Relaxed structures from a DFT study of these cases:
- (cyclopentadienyl)tris(dimethylamido)hafnium adsorbed on a full inhibitor layer of butanoic acid (bound by nPrCOOH + OH* → C4H7O2* + H2O; 3.4 per nm²) on amorphous SiO2 with 4.1 OH per nm²
- the reaction O-H* + HfCp(NMe2)3 → O-Hf(C5H5)(NMe2)2* + HNMe2 (HfCp(NMe2)3 = (cyclopentadienyl)tris(dimethylamido)hafnium) at a full inhibitor layer of butanoic acid (bound by nPrCOOH + OH* → C4H7O2* + H2O; 3.4 per nm²) on amorphous SiO2 with 4.1 OH per nm²
- the reaction [C4H7O2]* + HfCp(NMe2)3 → NMe2* + [C4H7O2]Hf(C5H5)(NMe2)2 (HfCp(NMe2)3 = (cyclopentadienyl)tris(dimethylamido)hafnium) at a full inhibitor layer of butanoic acid (bound by nPrCOOH + OH* → C4H7O2* + H2O; 3.4 per nm²) on amorphous SiO2 with 4.1 OH per nm²
- (cyclopentadienyl)tris(dimethylamido)hafnium adsorbed on a full inhibitor layer of butanoic acid (bound by nPrCOOH + OH* → C4H7O2* + H2O; 3.4 per nm²), less one molecule per cell, on amorphous SiO2 with 4.1 OH per nm²
- the reaction O-H* + HfCp(NMe2)3 → O-Hf(C5H5)(NMe2)2* + HNMe2 (HfCp(NMe2)3 = (cyclopentadienyl)tris(dimethylamido)hafnium) at a full inhibitor layer of butanoic acid (bound by nPrCOOH + OH* → C4H7O2* + H2O; 3.4 per nm²), less one molecule per cell, on amorphous SiO2 with 4.1 OH per nm²
- the reaction [C4H7O2]* + HfCp(NMe2)3 → NMe2* + [C4H7O2]Hf(C5H5)(NMe2)2 (HfCp(NMe2)3 = (cyclopentadienyl)tris(dimethylamido)hafnium) at a full inhibitor layer of butanoic acid (bound by nPrCOOH + OH* → C4H7O2* + H2O; 3.4 per nm²), less one molecule per cell, on amorphous SiO2 with 4.1 OH per nm²

They can include metastable forms and reference structures, such as a clean host or a free molecule. Learned potentials proposed many of the starting structures, and made any amorphous part.

A slab (C27H59HfN3O64Si29), relaxed in r2SCAN+rVV10 with the first 34 atoms held:
183
Lattice="12.0481 0 0 -0.1842 12.0409 0 0 0 30" pbc="T T F"
H 6.495 8.504 6
H 1.397 2.37 6.221
H 5.891 4.253 6.189
H 11.44 11.547 6.236
O 0.269 11.591 6.618
O 0.771 2.226 6.933
O 8.161 3.645 7.092
H 10.633 4.226 7.212
Si 6.606 3.958 7.436
Si 6.571 8.685 7.449
Si 0.771 0.764 7.654
O 7.192 10.182 7.744
H 2.94 4.14 7.884
Si 9.444 3.98 8.027
O 5.941 2.668 8.148
O 7.549 7.546 8.092
O 5.076 8.57 8.086
O 2.237 0.405 8.21
O 6.488 5.182 8.481
O 9.145 0.083 8.704
O 11.695 0.874 8.784
O 9.067 5.368 8.81
O 3.884 10.753 8.875
O 9.703 2.679 8.951
Si 7.654 6.183 8.968
Si 7.948 10.878 9.001
Si 3.326 0.06 9.346
Si 10.2 1.178 9.301
Si 4.285 9.267 9.312
O 8.806 9.659 9.647
O 2.968 8.441 9.835
O 6.863 11.426 10.101
O 5.329 9.28 10.562
O 2.308 11.819 10.685
Si 2.979 4.305 9.326
O 3.012 5.896 9.502
O 4.475 1.154 9.656
Si 5.347 2.518 9.669
O 4.328 3.721 9.989
O 1.718 3.641 10.106
O 7.29 6.484 10.505
Si 2.836 7.04 10.594
O 6.465 2.641 10.848
O 10.31 1.064 10.897
Si 9.188 9.503 11.227
O 1.368 6.843 11.272
O 10.643 10.081 11.538
O 8.996 3.202 11.633
O 11.694 3.208 11.606
Si 1.251 3.333 11.628
O 4.093 7.072 11.632
O 9.014 7.98 11.731
Si 7.093 11.491 11.72
Si 10.365 2.327 11.916
Si 7.671 7.095 11.939
Si 4.971 8.423 11.94
Si 7.594 2.456 12.005
Si 1.98 0.34 12.096
O 7.902 0.876 12.065
O 2.012 1.977 12.139
O 8.146 10.353 12.11
O 0.274 11.944 12.254
O 6.404 7.944 12.529
O 1.641 4.615 12.588
Si 1.118 6.154 12.72
Si 11.401 10.748 12.803
O 5.88 11.287 12.785
O 4.018 9.306 12.91
O 8.028 5.901 12.959
O 11.649 6.137 13.337
O 0.276 9.491 13.302
O 2.655 11.643 13.257
O 10.309 1.892 13.429
O 7.25 2.825 13.547
O 1.861 7.212 13.724
H 4.326 3.023 13.876
O 10.476 11.448 13.919
Si 3.329 10.339 13.957
H 9.602 3.658 14.111
H 1.973 2.709 14.183
Si 1.105 8.55 14.316
Si 5.899 11.387 14.426
Si 8.516 5.676 14.468
H 3.922 4.538 14.665
Si 10.498 0.849 14.792
C 4.29 3.524 14.846
O 9.227 4.266 14.765
O 6.358 0.839 14.89
Si 7.517 1.967 14.942
Si 11.208 6.577 14.85
O 9.611 6.825 14.892
O 2.28 9.5 14.888
O 4.447 10.921 14.947
O 11.996 1.815 14.973
O 6.966 10.272 15.042
O 8.928 1.221 15.229
C 1.959 2.937 15.241
H 5.304 3.595 15.222
H 1.653 3.99 15.312
O -0.012 7.899 15.326
O 7.126 5.856 15.351
H 4.667 6.487 15.465
H 3.641 1.719 15.844
C 0.83 2.177 15.841
C 3.362 2.776 15.797
O 11.598 5.31 15.834
H 11.787 10.405 15.764
H 0.739 11.855 15.793
H 9.618 10.373 15.985
O 7.175 2.9 16.225
H 8.433 8.643 16.304
C -0.058 11.328 16.312
N 10.916 0.071 16.428
C 6.931 10.13 16.403
C 4.636 6.626 16.548
H 6.814 8.074 16.491
H 7.941 3.342 16.607
C 7.047 5.676 16.682
H 2.527 7.107 16.652
H 4.904 7.668 16.737
H 3.427 3.161 16.818
H 2.879 5.383 16.818
C 9.743 11.094 16.801
C 7.512 8.829 16.861
H 8.788 11.547 17.027
O 0.775 1.988 17.067
H 5.309 4.652 17.096
C 11.158 5.001 17.078
C 3.228 6.385 17.074
O 6.444 10.972 17.113
C 5.645 5.69 17.216
O 10.942 3.841 17.348
O 8.04 5.472 17.35
H 0.303 11.063 17.303
H 10.427 6.922 17.543
H 10.096 10.546 17.679
H 8.23 1.252 17.759
H 1.337 4.084 18.033
C 11.076 6.17 18.012
H 0.031 6.617 18.012
H 3.19 6.479 18.162
H 5.711 5.864 18.292
C 7.718 8.705 18.367
H 8.241 7.761 18.546
Hf 11.341 1.681 18.621
H 2.038 11.419 18.644
C 8.778 1.444 18.666
H 8.39 9.501 18.696
H 8.802 3.662 18.769
H 2.129 1.123 18.929
H 5.741 7.969 18.9
C 1.479 3.946 19.103
H 5.945 9.708 19.116
C 9.062 2.712 19.208
H 2.532 3.643 19.249
C 6.445 8.746 19.206
C 1.798 0.156 19.3
H 0.154 10 19.306
N 0.342 0.073 19.356
H 9.552 5.62 19.408
C 10.616 5.867 19.427
H 9.005 11.449 19.431
C 9.296 0.472 19.549
H 1.376 4.933 19.591
N 0.559 2.983 19.652
H 11.143 4.98 19.787
C 11.854 10.838 19.933
H 10.339 7.948 19.991
H 10.78 10.725 20.06
H 2.23 0.003 20.299
C 10.861 7.056 20.347
H 6.68 8.577 20.259
C 9.752 2.526 20.429
H 11.925 7.298 20.403
C 9.889 1.141 20.644
H 0.28 10.703 20.918
C 0.792 2.883 21.076
H 10.121 3.308 21.073
H 1.85 2.666 21.29
H 10.512 6.848 21.359
H 10.377 0.67 21.484
H 0.203 2.085 21.526
H 0.552 3.825 21.603

A slab (C14H35NO62Si29), relaxed in r2SCAN+rVV10 with the first 34 atoms held:
141
Lattice="12.0481 0 0 -0.1842 12.0409 0 0 0 30" pbc="T T F"
H 6.495 8.504 6
H 1.397 2.37 6.221
H 5.891 4.253 6.189
H 11.44 11.547 6.235
O 0.269 11.591 6.618
O 0.771 2.226 6.933
O 8.161 3.645 7.092
H 10.633 4.226 7.212
Si 6.606 3.958 7.436
Si 6.571 8.685 7.449
Si 0.771 0.764 7.654
O 7.192 10.182 7.744
H 2.94 4.14 7.884
Si 9.444 3.98 8.027
O 5.941 2.668 8.148
O 7.549 7.546 8.092
O 5.076 8.57 8.086
O 2.237 0.405 8.21
O 6.488 5.182 8.481
O 9.145 0.083 8.704
O 11.695 0.874 8.784
O 9.067 5.368 8.81
O 3.884 10.753 8.875
O 9.703 2.679 8.951
Si 7.654 6.183 8.968
Si 7.948 10.878 9.001
Si 3.326 0.06 9.346
Si 10.2 1.178 9.301
Si 4.285 9.267 9.312
O 8.806 9.659 9.647
O 2.968 8.441 9.835
O 6.863 11.426 10.101
O 5.329 9.28 10.562
O 2.308 11.819 10.685
Si 3.005 4.3 9.329
O 3.021 5.895 9.461
O 4.47 1.162 9.66
Si 5.356 2.517 9.659
O 4.366 3.739 9.989
O 1.784 3.62 10.154
O 7.32 6.465 10.518
Si 2.859 7.024 10.572
O 6.538 2.643 10.765
O 10.33 1.084 10.908
Si 9.194 9.495 11.218
O 1.408 6.804 11.268
O 10.671 10.053 11.478
O 11.726 3.25 11.567
O 4.135 7.033 11.586
Si 1.294 3.323 11.673
O 9.024 7.981 11.739
Si 7.095 11.493 11.715
O 9.035 3.179 11.774
Si 10.437 2.345 11.924
Si 4.985 8.394 11.923
Si 7.582 2.46 11.988
Si 7.693 7.08 11.957
Si 2.008 0.31 12.127
O 7.911 0.883 12.059
O 8.167 10.368 12.095
O 1.989 1.945 12.21
O 0.308 11.879 12.334
O 6.419 7.933 12.524
O 1.665 4.595 12.645
Si 1.147 6.14 12.726
O 5.854 11.292 12.739
Si 11.393 10.676 12.781
O 3.994 9.243 12.881
O 8.067 5.912 13.001
O 11.66 6.176 13.286
O 0.222 9.428 13.331
O 2.731 11.611 13.251
O 10.665 1.886 13.452
O 7.033 2.86 13.455
O 1.882 7.207 13.726
O 10.348 11.329 13.841
Si 3.355 10.28 13.951
H 9.896 3.798 14.338
Si 1.106 8.522 14.334
Si 5.876 11.401 14.385
Si 10.195 0.746 14.54
Si 8.55 5.646 14.511
O 6.071 0.892 14.826
O 8.634 1.085 14.798
Si 7.27 1.976 14.827
O 9.118 4.156 14.782
Si 11.297 6.523 14.85
O 9.7 6.717 14.944
O 2.257 9.509 14.877
O 7.153 10.488 14.886
O 4.523 10.739 14.947
H 0.759 0.179 15.167
O 7.192 5.895 15.41
O 0.019 7.87 15.365
H 4.838 6.861 15.553
O 11.85 5.228 15.676
H 9.503 9.807 15.69
N 10.989 0.827 16.015
H 8.363 8.547 16.046
C 0.366 0.55 16.116
O 7.086 2.833 16.174
C 7.587 10.496 16.182
H 0.926 1.453 16.381
C 8.709 9.527 16.391
H 7.835 3.353 16.485
C 4.907 7.034 16.63
C 7.098 5.698 16.745
H 2.953 7.949 16.816
H 5.427 7.988 16.763
H 0.375 11.827 16.879
C -0.006 4.949 17.008
O 7.101 11.219 17.011
H 5.207 4.953 17.124
H 2.954 6.193 17.051
C 10.414 1.346 17.247
H 9.328 1.389 17.177
C 3.512 7.114 17.238
O 0.652 3.996 17.31
C 5.718 5.913 17.277
O 8.051 5.335 17.398
H 10.808 2.339 17.489
H 10.297 5.912 17.689
H 11.745 6.898 17.762
H 10.161 8.937 17.839
C 9.206 9.473 17.827
C 11.361 5.888 17.957
H 10.666 0.679 18.079
H 9.41 10.491 18.166
H 3.561 7.261 18.319
H 5.806 6.049 18.356
H 8.077 7.749 18.495
H 7.253 9.3 18.747
C 8.221 8.797 18.771
C 11.541 5.508 19.417
H 11.204 4.478 19.557
H 0.558 5.515 19.662
H 8.582 8.818 19.8
H 9.701 6.405 20.12
H 11.096 7.48 20.209
C 10.77 6.444 20.335
H 10.913 6.175 21.382

A molecule (C13H24HfN2O2), relaxed in r2SCAN+rVV10:
42
C13H24HfN2O2
C -1.212 2.542 -2.993
C -2.127 1.327 -3.063
C -1.357 0.037 -3.335
C -0.34 -0.291 -2.262
O -0.831 -0.21 -1.032
O 0.806 -0.607 -2.51
H -1.775 3.457 -2.803
H -0.475 2.431 -2.194
H -0.661 2.674 -3.927
H -2.87 1.467 -3.853
H -2.677 1.221 -2.125
H -2.055 -0.806 -3.382
H -0.829 0.084 -4.288
Hf 0.027 -0.297 0.813
C -1.441 1.53 1.648
C -2.285 0.392 1.622
C -1.813 -0.522 2.584
C -0.673 0.044 3.208
C -0.45 1.32 2.639
H -1.538 2.403 1.019
H -3.114 0.238 0.949
H -2.229 -1.497 2.786
H -0.075 -0.414 3.981
H 0.344 2.002 2.899
C 0.294 -3.187 2.29
N 0.467 -2.206 1.249
C 1.118 -2.774 0.072
H -0.329 -4.028 1.953
H 1.26 -3.608 2.601
H -0.177 -2.745 3.167
H 0.521 -3.586 -0.364
H 1.261 -2.02 -0.716
H 2.11 -3.175 0.32
C 3.165 -0.01 0.676
N 1.838 0.541 0.517
C 1.879 1.904 0.028
H 3.771 0.596 1.366
H 3.113 -1.022 1.077
H 3.697 -0.047 -0.284
H 0.869 2.315 -0.078
H 2.354 1.958 -0.961
H 2.436 2.568 0.707

A molecule (C13H24HfN2O2), relaxed in r2SCAN+rVV10:
42
C13H24HfN2O2
C -3.499 -1.416 -2.378
C -2.279 -1.424 -3.289
C -1.45 -0.15 -3.157
C -0.844 0.029 -1.798
O -0.479 -0.978 -1.108
O -0.659 1.181 -1.308
H -4.097 -2.319 -2.507
H -3.199 -1.366 -1.329
H -4.141 -0.557 -2.588
H -2.591 -1.529 -4.331
H -1.647 -2.283 -3.057
H -0.612 -0.163 -3.864
H -2.036 0.743 -3.384
Hf 0.28 0.309 0.538
C -1.43 1.942 1.518
C -2.129 0.726 1.324
C -1.582 -0.239 2.196
C -0.528 0.371 2.914
C -0.437 1.724 2.496
H -1.605 2.858 0.976
H -2.929 0.565 0.618
H -1.88 -1.275 2.271
H 0.089 -0.107 3.658
H 0.27 2.454 2.86
C 1.423 -2.684 0.419
N 1.381 -1.352 0.982
C 2.205 -1.283 2.174
H 2.45 -2.96 0.136
H 1.081 -3.437 1.146
H 0.795 -2.751 -0.465
H 3.242 -1.578 1.954
H 2.246 -0.266 2.575
H 1.838 -1.95 2.97
C 3.277 1.203 0.154
N 1.871 1.543 0.234
C 1.69 2.972 0.059
H 3.859 1.687 0.953
H 3.416 0.126 0.227
H 3.707 1.538 -0.801
H 0.634 3.243 0.074
H 2.094 3.305 -0.908
H 2.204 3.547 0.845

A molecule (C13H24HfN2O2), relaxed in r2SCAN+rVV10:
42
C13H24HfN2O2
C 0.792 1.124 -3.867
C -0.729 1.131 -3.953
C -1.35 -0.078 -3.258
C -1.06 -0.105 -1.786
O -1.047 0.961 -1.106
O -0.816 -1.204 -1.189
H 1.221 1.982 -4.385
H 1.123 1.166 -2.826
H 1.207 0.219 -4.316
H -1.046 1.133 -4.999
H -1.123 2.041 -3.497
H -2.441 -0.059 -3.363
H -1.003 -1.018 -3.69
Hf -0.383 -0.206 0.745
C -2.424 1.005 1.543
C -2.839 -0.334 1.332
C -2.168 -1.15 2.265
C -1.323 -0.319 3.043
C -1.495 1.017 2.604
H -2.732 1.859 0.959
H -3.53 -0.671 0.574
H -2.254 -2.222 2.345
H -0.665 -0.639 3.837
H -0.983 1.884 2.993
C 0.68 -2.894 2.248
N 0.694 -1.861 1.242
C 1.682 -2.181 0.22
H 0.433 -3.876 1.816
H 1.665 -2.997 2.726
H -0.047 -2.679 3.029
H 1.433 -3.114 -0.304
H 1.75 -1.389 -0.531
H 2.682 -2.297 0.66
C 2.452 0.901 1.484
N 1.183 1.109 0.816
C 1.037 2.512 0.469
H 2.54 1.525 2.387
H 2.567 -0.14 1.783
H 3.294 1.172 0.829
H 0.082 2.703 -0.019
H 1.831 2.833 -0.221
H 1.109 3.155 1.36
